Relaxed structures: Cmcm YSi(001) on P6322 SrTa4O11(11-20)

6 cells of YSi(001) on 1 of SrTa4O11(11-20), with [010] along [1-100]; the film is strained by +2.7% and −3.7% in the plane and +1.5% along its normal. The learned potential PET-MAD placed the film on the substrate, for up to three pairs of terminations. DFT then relaxed up to 6 Å on each side of the interface, with the rest of the substrate held and the rest of the film rigid, and the same atoms of each slab alone.

The interface (132 O, 36 Si, 12 Sr, 48 Ta and 36 Y atoms), relaxed in r2SCAN+rVV10:
264
Lattice="10.8139 0 0 0 12.3488 0 0 0 43.2" pbc="T T F"
O 4.675 1.762 6.541
O 6.144 10.582 6.545
O 9.203 5.034 6.633
O 1.619 7.325 6.642
Ta 5.412 12.345 7.136
Sr 7.54 3.186 7.404
Sr 3.285 9.164 7.409
O 7.127 0.701 7.484
O 3.688 11.659 7.491
O 6.951 5.777 7.568
O 3.871 6.57 7.57
Ta 7.027 9.282 7.75
Ta 3.802 3.058 7.756
O 2.389 4.266 7.78
O 8.439 8.072 7.772
Ta 8.95 5.947 8.12
Ta 1.874 6.402 8.122
O 5.241 4.075 8.21
O 5.587 8.27 8.211
O 1.48 0.015 8.463
O 0.005 6.172 8.507
O 9.338 12.337 8.46
Ta 5.412 6.174 8.604
O 8.775 4.299 9.127
O 2.05 8.046 9.131
O 7.387 10.382 9.147
O 5.415 12.34 9.066
O 3.448 1.963 9.161
Ta 7.542 0.162 9.529
Ta 3.274 12.19 9.528
Ta 0 -0.001 9.647
O 7.692 2.007 9.683
O 3.119 10.344 9.684
O 10.456 1.922 10.04
O 4.18 5.745 10.027
O 6.643 6.599 10.028
O 0.36 10.425 10.036
O 1.707 5.763 10.576
O 9.11 6.584 10.578
O 1.817 0.473 10.716
Sr 1.766 3.132 10.719
Ta 9.046 3.136 10.723
Ta 1.772 9.21 10.723
Sr 9.052 9.22 10.726
O 8.998 11.875 10.716
O 10.484 4.237 11.35
O 0.333 8.112 11.348
O 6.751 0.057 11.39
O 4.068 12.293 11.391
O 7.707 4.276 11.608
Ta 0.006 6.173 11.55
O 3.108 8.071 11.609
Ta 3.456 6.135 11.754
Ta 7.375 6.213 11.755
O 3.406 4.266 12.216
O 5.407 6.174 12.212
O 7.407 8.082 12.216
O 0 0 12.255
O 8.813 1.908 12.25
O 2 10.441 12.25
Ta 1.935 0 12.677
Ta 8.879 0 12.677
O 2.337 1.908 12.834
O 8.477 10.441 12.834
Ta 5.407 0 12.907
O 1.333 6.174 13.024
O 9.481 6.174 13.024
O 5.07 1.908 13.177
O 5.744 10.441 13.177
O 7.209 0.427 13.794
Ta 3.605 3.087 13.794
Sr 7.209 3.087 13.794
O 7.209 5.747 13.794
O 3.605 6.602 13.794
Sr 3.605 9.262 13.794
Ta 7.209 9.262 13.794
O 3.605 11.921 13.794
O 5.07 4.266 14.411
O 5.744 8.082 14.411
O 1.333 0 14.564
O 9.481 0 14.564
Ta 5.407 6.174 14.681
O 2.337 4.266 14.755
O 8.477 8.082 14.755
Ta 1.935 6.174 14.911
Ta 8.879 6.174 14.911
O 8.813 4.266 15.338
O 0 6.174 15.333
O 2 8.082 15.338
O 5.407 0 15.377
O 3.406 1.908 15.372
O 7.407 10.441 15.372
Ta 3.472 0 15.799
Ta 7.342 0 15.799
Ta 0 0 16.029
O 7.744 1.908 15.955
O 3.07 10.441 15.955
O 4.074 6.174 16.146
O 6.74 6.174 16.146
O 10.477 1.908 16.298
O 0.337 10.441 16.298
O 1.802 0.427 16.916
Sr 1.802 3.087 16.916
Ta 9.012 3.087 16.916
O 1.802 5.747 16.916
O 9.012 6.602 16.916
Ta 1.802 9.262 16.916
Sr 9.012 9.262 16.916
O 9.012 11.921 16.916
O 10.477 4.266 17.533
O 0.337 8.082 17.533
O 4.074 0 17.685
O 6.74 0 17.685
Ta 0 6.174 17.803
O 7.744 4.266 17.876
O 3.07 8.082 17.876
Ta 3.472 6.174 18.033
Ta 7.342 6.174 18.033
O 0 0 18.498
O 8.813 1.908 18.494
O 3.406 4.266 18.46
O 5.407 6.174 18.455
O 7.407 8.082 18.46
O 2 10.441 18.494
Ta 1.935 0 18.92
Ta 8.879 0 18.92
O 2.337 1.908 19.077
O 8.477 10.441 19.077
Ta 5.407 0 19.15
O 1.333 6.174 19.268
O 9.481 6.174 19.268
O 5.07 1.908 19.42
O 5.744 10.441 19.42
O 3.608 6.626 20.023
Ta 7.218 9.262 20.045
O 7.15 0.357 20.144
Ta 3.598 3.102 20.051
Sr 7.21 3.072 20.066
O 7.221 5.743 20.06
Sr 3.588 9.292 20.102
O 3.644 11.945 20.105
O 5.744 8.099 20.638
O 9.608 0.026 20.651
O 5.067 4.275 20.667
O 1.436 12.327 20.833
Ta 5.405 6.199 20.929
O 2.352 4.29 20.999
O 8.469 8.066 21.024
Ta 1.929 6.209 21.109
Ta 8.883 6.143 21.196
O 0.003 6.198 21.534
O 3.343 1.91 21.637
O 8.818 4.247 21.598
O 2.037 8.059 21.688
O 7.346 10.433 21.67
O 5.249 12.336 22.013
Ta 10.762 12.233 22.139
Ta 3.268 0.029 22.154
Ta 7.116 12.301 22.216
O 7.628 1.833 22.285
O 10.422 1.907 22.417
O 4.166 6.295 22.375
O 6.821 6.258 22.421
O 0.299 10.389 22.431
O 3.047 10.46 22.358
O 9.005 11.936 23.049
O 1.859 5.66 23.111
Sr 9.064 9.15 23.144
O 1.547 0.407 23.23
Ta 9.013 2.973 23.154
Sr 1.812 3.062 23.212
O 9.061 6.5 23.334
Ta 1.881 9.204 23.349
O 0.388 8.036 23.843
O 10.423 4.21 23.893
O 7.565 4.175 24.014
Ta 0.165 6.082 24.008
O 3.692 0.198 24.196
O 6.778 12.188 24.209
Ta 3.451 6.037 24.251
Ta 7.3 5.978 24.302
O 3.234 8.198 24.296
O 3.792 4.258 24.587
O 8.973 1.827 24.714
O 1.467 10.447 24.797
O 5.475 6.384 24.921
Ta 8.627 12.141 25.055
O 9.022 10.306 25.246
Ta 1.945 0.062 25.286
O 1.416 2.033 25.39
O 8.099 7.47 25.499
O 10.623 12.332 25.544
Y 5.091 0.123 25.905
Si 1.707 6.194 26.311
Y 4.376 8.047 26.444
Y 10.213 2.09 26.582
Y 10.721 10.297 26.58
Y 4.637 4.224 26.659
Si 2.603 2.116 26.814
Y 9.746 6.307 26.916
Si 2.953 10.527 26.935
Si 7.832 4.193 26.986
Si 7.448 8.096 26.987
Si 7.763 0.318 27.294
Y 1.744 4.221 28.749
Y 1.87 0.116 28.828
Y 1.769 8.28 28.783
Si 9.384 8.399 28.772
Y 7.121 10.382 28.779
Si 9.497 0.077 28.909
Si 4.093 2.137 28.92
Si 9.358 4.191 28.875
Si 4.027 6.263 28.86
Si 4.128 10.424 28.938
Y 7.035 2.267 28.987
Y 7.031 6.202 29.037
Si 7.956 0.096 30.842
Si 2.495 2.18 30.819
Y 10.26 2.166 30.815
Y 4.782 4.235 30.835
Si 2.446 6.266 30.779
Y 10.215 6.296 30.815
Y 4.819 8.32 30.81
Si 7.841 8.355 30.81
Si 2.494 10.38 30.818
Y 10.253 10.372 30.803
Y 4.846 0.111 30.867
Si 7.922 4.215 30.908
Y 1.792 0.104 32.8
Si 9.515 0.108 32.782
Si 4.109 2.166 32.782
Y 7.199 2.162 32.8
Y 1.792 4.22 32.8
Si 9.515 4.224 32.782
Si 4.109 6.282 32.782
Y 7.199 6.278 32.8
Y 1.792 8.336 32.8
Si 9.515 8.34 32.782
Si 4.109 10.398 32.782
Y 7.199 10.394 32.8
Si 7.95 0.107 34.735
Si 2.543 2.165 34.735
Si 7.95 4.223 34.735
Si 2.543 6.281 34.735
Si 7.95 8.339 34.735
Si 2.543 10.397 34.735
Y 4.88 0.105 34.761
Y 10.287 2.163 34.761
Y 4.88 4.222 34.761
Y 10.287 6.28 34.761
Y 4.88 8.338 34.761
Y 10.287 10.396 34.761
Y 1.891 0.106 36.671
Si 9.363 0.106 36.675
Si 3.956 2.164 36.675
Y 7.298 2.164 36.671
Y 1.891 4.223 36.671
Si 9.363 4.222 36.675
Si 3.956 6.28 36.675
Y 7.298 6.281 36.671
Y 1.891 8.339 36.671
Si 9.363 8.338 36.675
Si 3.956 10.396 36.675
Y 7.298 10.397 36.671

The strained slab of Cmcm YSi(001) alone (36 Si and 36 Y atoms), relaxed in r2SCAN+rVV10:
72
Lattice="10.8139 0 0 0 12.3488 0 0 0 23.04" pbc="T T F"
Y 4.746 0.054 6.636
Si 8.054 0.054 6.621
Si 2.647 2.112 6.621
Y 10.153 2.112 6.637
Y 4.746 4.17 6.637
Si 8.054 4.17 6.621
Si 2.647 6.229 6.621
Y 10.153 6.229 6.637
Y 4.746 8.287 6.637
Si 8.054 8.287 6.621
Si 2.647 10.345 6.621
Y 10.152 10.345 6.636
Y 1.746 0.054 8.548
Y 7.153 2.112 8.548
Y 1.746 4.17 8.548
Y 7.153 6.228 8.548
Y 1.746 8.287 8.548
Y 7.153 10.345 8.548
Si 9.455 0.054 8.573
Si 4.048 2.112 8.573
Si 9.455 4.17 8.573
Si 4.048 6.229 8.573
Si 9.455 8.287 8.573
Si 4.048 10.345 8.573
Y 4.814 0.055 10.532
Y 10.221 2.113 10.532
Y 4.814 4.171 10.532
Y 10.221 6.229 10.532
Y 4.814 8.287 10.532
Y 10.221 10.345 10.532
Si 7.856 0.053 10.55
Si 2.45 2.112 10.55
Si 7.856 4.17 10.55
Si 2.45 6.228 10.55
Si 7.856 8.286 10.55
Si 2.45 10.344 10.55
Y 1.749 0.052 12.492
Si 9.473 0.056 12.474
Si 4.066 2.115 12.474
Y 7.156 2.11 12.492
Y 1.749 4.168 12.492
Si 9.473 4.173 12.474
Si 4.066 6.231 12.474
Y 7.156 6.227 12.492
Y 1.749 8.285 12.492
Si 9.473 8.289 12.474
Si 4.066 10.347 12.474
Y 7.156 10.343 12.492
Si 7.908 0.055 14.427
Si 2.501 2.113 14.427
Si 7.908 4.171 14.427
Si 2.501 6.23 14.427
Si 7.908 8.288 14.427
Si 2.501 10.346 14.427
Y 4.838 0.054 14.454
Y 10.245 2.112 14.454
Y 4.838 4.17 14.454
Y 10.245 6.228 14.454
Y 4.838 8.287 14.454
Y 10.245 10.345 14.454
Y 1.849 0.055 16.363
Si 9.321 0.054 16.367
Si 3.914 2.113 16.367
Y 7.255 2.113 16.363
Y 1.849 4.171 16.363
Si 9.321 4.171 16.367
Si 3.914 6.229 16.367
Y 7.255 6.229 16.363
Y 1.849 8.287 16.363
Si 9.321 8.287 16.367
Si 3.914 10.345 16.367
Y 7.255 10.346 16.363

The interface (132 O, 36 Si, 12 Sr, 48 Ta and 36 Y atoms), relaxed in r2SCAN+rVV10:
264
Lattice="10.8139 0 0 0 12.3488 0 0 0 44.8" pbc="T T F"
O 2.027 4.92 7.106
O 8.726 7.573 7.247
O 2.824 1.149 7.781
O 7.804 11.055 7.934
O 8.758 4.186 8.092
O 1.897 8.197 8.121
O 5.336 0.016 8.339
Ta 8.777 6.13 8.269
Ta 1.933 6.273 8.259
O 10.757 6.165 8.589
O 7.703 1.8 8.731
Sr 1.657 3.026 8.737
O 2.98 10.535 8.763
Ta 7.127 0.039 8.923
O 10.366 1.725 8.907
Ta 3.536 12.286 8.909
O 6.928 6.249 9.004
O 0.31 10.618 9.001
O 3.678 6.192 9.125
Sr 8.954 9.312 9.222
Ta 10.776 0.024 9.597
Ta 8.826 3.129 9.713
Ta 1.789 9.228 9.759
O 1.791 0.531 9.988
O 1.668 5.397 10.028
O 8.952 11.899 10
O 8.983 6.776 10.115
O 10.285 4.208 10.401
O 0.352 8.092 10.414
O 7.614 4.272 10.703
O 4.032 0.087 10.828
Ta 10.751 6.115 10.838
O 2.991 8.122 10.775
O 6.68 12.233 10.813
Ta 7.098 6.241 10.89
Ta 3.31 6.106 11.023
O 8.722 1.858 11.332
O 5.274 6.197 11.271
O 7.268 8.12 11.408
O 1.965 10.519 11.351
O 3.469 4.24 11.469
O 10.788 0.05 11.567
Ta 2.017 0.029 11.982
Ta 8.765 12.345 11.99
O 2.342 1.903 12.131
O 8.445 10.449 12.075
O 1.397 6.251 12.233
Ta 5.38 12.346 12.287
O 9.633 6.028 12.387
O 5.089 1.909 12.502
O 5.715 10.437 12.525
Ta 3.591 3.102 13.027
Sr 7.243 3.15 12.996
O 7.191 5.783 12.981
O 3.616 6.606 13.042
Sr 3.549 9.224 12.986
Ta 7.212 9.231 13.017
O 7.196 0.487 13.089
O 3.591 11.854 13.094
O 5.07 4.266 13.679
O 5.744 8.082 13.679
O 1.333 0 13.831
O 9.481 0 13.831
Ta 5.407 6.174 13.948
O 2.337 4.266 14.022
O 8.477 8.082 14.022
Ta 1.935 6.174 14.179
Ta 8.879 6.174 14.179
O 5.407 0 14.644
O 3.406 1.908 14.639
O 8.813 4.266 14.605
O 0 6.174 14.6
O 2 8.082 14.605
O 7.407 10.441 14.639
Ta 3.472 0 15.066
Ta 7.342 0 15.066
O 7.744 1.908 15.222
O 3.07 10.441 15.222
Ta 0 0 15.296
O 4.074 6.174 15.413
O 6.74 6.174 15.413
O 10.477 1.908 15.566
O 0.337 10.441 15.566
O 1.802 0.427 16.183
Sr 1.802 3.087 16.183
Ta 9.012 3.087 16.183
O 1.802 5.747 16.183
O 9.012 6.602 16.183
Ta 1.802 9.262 16.183
Sr 9.012 9.262 16.183
O 9.012 11.921 16.183
O 10.477 4.266 16.8
O 0.337 8.082 16.8
O 4.074 0 16.953
O 6.74 0 16.953
O 7.744 4.266 17.143
Ta 0 6.174 17.07
O 3.07 8.082 17.143
Ta 3.472 6.174 17.3
Ta 7.342 6.174 17.3
O 3.406 4.266 17.727
O 5.407 6.174 17.722
O 7.407 8.082 17.727
O 0 0 17.765
O 8.813 1.908 17.761
O 2 10.441 17.761
Ta 1.935 0 18.187
Ta 8.879 0 18.187
O 2.337 1.908 18.344
O 8.477 10.441 18.344
Ta 5.407 0 18.418
O 1.333 6.174 18.535
O 9.481 6.174 18.535
O 5.07 1.908 18.687
O 5.744 10.441 18.687
O 7.209 0.427 19.305
Ta 3.605 3.087 19.305
Sr 7.209 3.087 19.305
O 7.209 5.747 19.305
O 3.605 6.602 19.305
Sr 3.605 9.262 19.305
Ta 7.209 9.262 19.305
O 3.605 11.921 19.305
O 5.07 4.266 19.922
O 5.744 8.082 19.922
O 1.333 0 20.074
O 9.481 0 20.074
Ta 5.407 6.174 20.192
O 2.337 4.266 20.265
O 8.477 8.082 20.265
Ta 1.935 6.174 20.422
Ta 8.879 6.174 20.422
O 8.803 4.247 20.828
O 10.799 6.144 20.802
O 1.921 8.099 20.814
O 5.429 12.338 20.813
O 3.382 1.914 20.9
O 7.425 10.421 20.892
Ta 3.43 0 21.281
Ta 7.377 12.334 21.254
O 3.002 10.437 21.45
O 7.718 1.891 21.483
Ta 0.017 0.007 21.573
O 3.965 6.146 21.59
O 6.689 6.199 21.672
O 10.463 1.907 21.817
O 0.268 10.439 21.812
Ta 9.003 3.108 22.391
O 8.957 6.633 22.415
Ta 1.733 9.256 22.382
O 1.791 0.383 22.506
Sr 1.757 3.069 22.455
O 1.736 5.752 22.483
Sr 8.969 9.264 22.469
O 9.015 11.942 22.454
O 4.238 12.267 23.004
O 10.434 4.245 23.059
O 0.294 8.091 23.066
O 6.865 12.224 23.222
O 7.669 4.244 23.32
O 3.062 8.109 23.262
Ta 10.727 6.179 23.392
Ta 3.406 6.193 23.493
Ta 7.361 6.132 23.638
O 5.327 6.162 23.84
O 8.775 1.955 24.03
O 10.671 0.038 24.124
O 1.897 10.429 24.059
O 3.155 4.303 24.193
O 7.468 8.111 24.165
Ta 8.674 0.076 24.459
Ta 5.368 12.316 24.521
O 9.207 6.125 24.688
Ta 1.733 12.268 24.683
O 2.119 1.861 24.764
O 4.983 1.921 24.754
O 8.57 10.498 24.84
O 0.842 6.141 25.01
O 5.847 10.539 25.27
Sr 7.18 3.125 25.423
O 3.439 6.749 25.365
Sr 3.616 9.282 25.359
Ta 3.601 2.929 25.495
O 6.976 5.684 25.524
O 3.708 11.987 25.517
O 6.961 0.529 25.611
Ta 7.293 9.274 25.657
O 4.997 4.192 26.081
Ta 5.154 6.212 26.052
O 5.711 8.101 26.122
O 1.076 12.146 26.419
O 9.322 0.216 26.519
Y 10.175 6.167 26.61
Y 10.804 1.736 27.537
Y 10.677 10.639 27.571
Y 5.139 12.249 27.708
Si 8.516 8.372 27.807
Si 8.278 0.08 27.918
Si 8.722 3.994 27.949
Si 3.114 2.127 27.963
Si 3.36 6.271 28.086
Si 3.097 10.3 28.178
Y 5.373 4.139 28.294
Y 5.451 8.307 28.343
Si 10.049 0.046 29.772
Y 7.824 6.187 29.77
Si 9.998 8.32 29.758
Y 7.693 10.373 29.813
Y 2.234 0.046 29.921
Si 4.594 2.034 29.921
Y 7.726 2.085 29.884
Si 10.028 4.115 29.894
Y 2.269 4.196 29.851
Y 2.247 8.24 29.88
Si 4.564 10.38 30.018
Si 4.613 6.211 30.099
Si 8.333 0.043 31.844
Y 10.745 2.081 31.848
Si 8.404 4.148 31.835
Y 10.712 6.232 31.827
Si 8.374 8.285 31.81
Y 10.707 10.336 31.814
Y 5.323 0.054 31.887
Si 2.953 2.114 31.877
Y 5.352 4.129 31.903
Si 2.97 6.213 31.897
Y 5.356 8.295 31.923
Si 2.961 10.329 31.904
Y 2.259 0.042 33.816
Si 9.982 0.046 33.798
Si 4.575 2.104 33.798
Y 7.666 2.1 33.816
Y 2.259 4.159 33.816
Si 9.982 4.163 33.798
Si 4.575 6.221 33.798
Y 7.666 6.217 33.816
Y 2.259 8.275 33.816
Si 9.982 8.279 33.798
Si 4.575 10.337 33.798
Y 7.666 10.333 33.816
Y 5.347 0.044 35.777
Si 8.417 0.045 35.751
Si 3.01 2.103 35.751
Y 10.754 2.102 35.777
Y 5.347 4.16 35.777
Si 8.417 4.162 35.751
Si 3.01 6.22 35.751
Y 10.754 6.218 35.777
Y 5.347 8.277 35.777
Si 8.417 8.278 35.751
Si 3.01 10.336 35.751
Y 10.754 10.335 35.777
Y 2.358 0.045 37.687
Si 9.83 0.044 37.691
Si 4.423 2.103 37.691
Y 7.765 2.103 37.687
Y 2.358 4.161 37.687
Si 9.83 4.161 37.691
Si 4.423 6.219 37.691
Y 7.765 6.219 37.687
Y 2.358 8.277 37.687
Si 9.83 8.277 37.691
Si 4.423 10.335 37.691
Y 7.765 10.335 37.687

The interface (132 O, 36 Si, 12 Sr, 48 Ta and 36 Y atoms), relaxed in r2SCAN+rVV10:
264
Lattice="10.8139 0 0 0 12.3488 0 0 0 44.8" pbc="T T F"
O 3.034 1.446 7.282
O 7.764 10.899 7.293
O 5.403 0.011 7.469
O 7.878 1.893 7.93
O 2.921 10.464 7.923
Ta 7.198 0.058 8.081
Ta 3.606 12.294 8.078
O 10.513 1.784 8.186
O 0.29 10.561 8.186
O 4.677 6.081 8.614
O 6.131 6.282 8.614
Ta 10.812 12.347 8.739
Sr 1.909 3.191 8.821
Sr 8.897 9.162 8.824
O 1.829 5.723 9.044
O 8.98 6.63 9.046
O 1.825 0.331 9.163
Ta 8.982 2.963 9.152
Ta 1.829 9.385 9.15
O 8.982 12.02 9.166
O 10.422 4.271 9.299
O 0.389 8.081 9.301
O 7.725 4.205 9.8
O 3.087 8.144 9.797
O 4.077 0.044 9.941
Ta 0 6.174 9.917
O 6.719 12.306 9.934
Ta 3.485 6.133 10.155
Ta 7.327 6.217 10.151
O 3.441 4.222 10.602
O 7.37 8.127 10.603
O 0 0.001 10.711
O 8.927 1.939 10.674
O 1.886 10.41 10.671
O 5.405 6.172 10.913
Ta 2.024 0.119 11.184
O 2.285 1.959 11.196
O 8.523 10.393 11.198
Ta 8.79 12.232 11.187
O 9.541 6.093 11.412
O 1.274 6.252 11.412
Ta 5.405 0 11.453
O 5.061 1.904 11.62
O 5.751 10.444 11.622
O 7.214 0.491 12.21
Sr 7.221 3.14 12.246
Ta 3.632 3.153 12.242
O 7.265 5.723 12.164
O 3.548 6.63 12.164
Sr 3.59 9.212 12.246
Ta 7.178 9.194 12.243
O 3.598 11.859 12.212
O 5.079 4.232 12.89
O 5.731 8.118 12.892
O 1.329 0.021 12.953
O 9.483 12.33 12.955
Ta 5.407 6.174 13.092
O 2.337 4.266 13.165
O 8.477 8.082 13.165
Ta 1.935 6.174 13.322
Ta 8.879 6.174 13.322
O 8.813 4.266 13.748
O 0 6.174 13.744
O 2 8.082 13.748
O 5.407 0 13.787
O 3.406 1.908 13.783
O 7.407 10.441 13.783
Ta 3.472 0 14.209
Ta 7.342 0 14.209
Ta 0 0 14.439
O 7.744 1.908 14.366
O 3.07 10.441 14.366
O 4.074 6.174 14.557
O 6.74 6.174 14.557
O 10.477 1.908 14.709
O 0.337 10.441 14.709
O 1.802 0.427 15.326
Sr 1.802 3.087 15.326
Ta 9.012 3.087 15.326
O 1.802 5.747 15.326
O 9.012 6.602 15.326
Ta 1.802 9.262 15.326
Sr 9.012 9.262 15.326
O 9.012 11.921 15.326
O 10.477 4.266 15.944
O 0.337 8.082 15.944
O 4.074 0 16.096
O 6.74 0 16.096
Ta 0 6.174 16.213
O 7.744 4.266 16.287
O 3.07 8.082 16.287
Ta 3.472 6.174 16.444
Ta 7.342 6.174 16.444
O 0 0 16.909
O 8.813 1.908 16.904
O 3.406 4.266 16.87
O 5.407 6.174 16.866
O 7.407 8.082 16.87
O 2 10.441 16.904
Ta 1.935 0 17.331
Ta 8.879 0 17.331
O 2.337 1.908 17.488
O 8.477 10.441 17.488
Ta 5.407 0 17.561
O 1.333 6.174 17.678
O 9.481 6.174 17.678
O 5.07 1.908 17.831
O 5.744 10.441 17.831
O 7.209 0.427 18.448
Ta 3.605 3.087 18.448
Sr 7.209 3.087 18.448
O 7.209 5.747 18.448
O 3.605 6.602 18.448
Sr 3.605 9.262 18.448
Ta 7.209 9.262 18.448
O 3.605 11.921 18.448
O 5.07 4.266 19.066
O 5.744 8.082 19.066
O 1.333 0 19.218
O 9.481 0 19.218
Ta 5.407 6.174 19.335
O 2.337 4.266 19.409
O 8.477 8.082 19.409
Ta 1.935 6.174 19.565
Ta 8.879 6.174 19.565
O 5.407 0 20.03
O 3.406 1.908 20.026
O 8.813 4.266 19.992
O 0 6.174 19.987
O 2 8.082 19.992
O 7.407 10.441 20.026
Ta 3.472 0 20.453
Ta 7.342 0 20.453
O 7.726 1.912 20.561
O 3.072 10.426 20.588
Ta 0.008 12.343 20.738
O 4.087 6.173 20.799
O 6.77 6.162 20.803
O 10.495 1.926 20.933
O 0.365 10.433 20.992
Ta 9.035 3.068 21.518
O 1.833 5.697 21.527
O 1.816 0.441 21.594
Sr 1.831 3.041 21.603
O 9 6.64 21.552
Ta 1.836 9.261 21.576
Sr 9.019 9.302 21.592
O 9.004 11.941 21.59
O 10.488 4.255 22.178
O 0.37 8.082 22.178
O 6.765 12.219 22.346
O 4.107 12.315 22.276
Ta 0.005 6.168 22.435
O 7.753 4.254 22.546
O 3.155 8.095 22.516
Ta 7.373 6.097 22.713
Ta 3.465 6.192 22.66
O 8.672 1.909 23.011
O 5.454 6.103 23.09
O 10.783 12.334 23.075
O 3.445 4.252 23.193
O 7.341 8.113 23.174
O 2.122 10.427 23.188
Ta 8.725 0.087 23.702
Ta 5.365 0.345 23.682
Ta 1.738 12.233 23.732
O 5.085 2.145 23.83
O 1.483 6.171 23.771
O 9.414 6.178 23.825
O 8.579 10.487 23.909
O 2.33 1.762 24.018
O 3.719 6.707 24.67
Sr 3.779 9.344 24.72
O 7.015 0.444 24.783
Sr 7.462 2.995 24.785
Ta 3.441 3.156 24.765
Ta 7.534 9.083 24.784
O 7.248 5.555 24.854
O 4.201 11.874 24.907
O 9.544 0.824 25.197
O 6.182 10.28 25.256
O 2.225 4.279 25.548
Ta 5.321 5.968 25.53
O 9.108 8.242 25.489
O 1.223 11.929 25.462
O 5.133 3.976 25.564
Ta 1.995 6.47 25.719
O 6.196 7.758 25.656
Ta 8.95 6.145 25.84
O 1.7 8.319 25.78
O 0.088 6.185 25.994
O 9.245 4.208 26.465
Y 0.002 0.731 26.891
Y 5.526 11.655 26.9
Y 10.731 8.986 27.007
Si 3.41 1.43 27.597
Si 3.554 5.692 27.733
Si 8.788 11.251 27.711
Y 5.477 3.499 27.787
Si 8.482 3.46 27.863
Y 5.784 7.657 27.906
Si 3.594 9.641 27.86
Y 0.114 5.304 28.002
Si 8.675 7.247 28.128
Y 7.954 1.149 29.529
Si 4.875 1.273 29.559
Si 10.242 11.476 29.612
Y 2.568 11.63 29.576
Si 10.146 3.186 29.686
Y 2.54 3.334 29.665
Y 2.526 7.583 29.669
Si 4.812 5.519 29.785
Si 10.357 7.49 29.78
Y 7.974 9.503 29.806
Si 4.883 9.642 29.809
Y 7.856 5.359 29.94
Y 0.211 1.236 31.634
Si 3.229 1.302 31.635
Y 5.576 3.325 31.641
Si 8.643 3.265 31.682
Y 0.208 5.366 31.682
Si 3.23 5.442 31.663
Y 5.614 7.514 31.722
Y 0.234 9.552 31.7
Si 3.268 9.578 31.674
Y 5.631 11.642 31.689
Si 8.693 11.588 31.661
Si 8.697 7.468 31.759
Si 4.876 1.299 33.62
Y 7.966 1.295 33.638
Y 2.56 3.353 33.638
Si 10.283 3.357 33.62
Si 4.876 5.415 33.62
Y 7.966 5.411 33.638
Y 2.56 7.469 33.638
Si 10.283 7.473 33.62
Si 4.876 9.531 33.62
Y 7.966 9.527 33.638
Y 2.56 11.585 33.638
Si 10.283 11.59 33.62
Y 0.241 1.296 35.6
Si 3.311 1.298 35.573
Y 5.648 3.355 35.6
Si 8.718 3.356 35.573
Y 0.241 5.413 35.6
Si 3.311 5.414 35.573
Y 5.648 7.471 35.6
Si 8.718 7.472 35.573
Y 0.241 9.529 35.6
Si 3.311 9.53 35.573
Y 5.648 11.587 35.6
Si 8.718 11.588 35.573
Si 4.724 1.297 37.513
Y 8.066 1.297 37.509
Y 2.659 3.356 37.509
Si 10.131 3.355 37.513
Si 4.724 5.413 37.513
Y 8.066 5.414 37.509
Y 2.659 7.472 37.509
Si 10.131 7.471 37.513
Si 4.724 9.53 37.513
Y 8.066 9.53 37.509
Y 2.659 11.588 37.509
Si 10.131 11.588 37.513
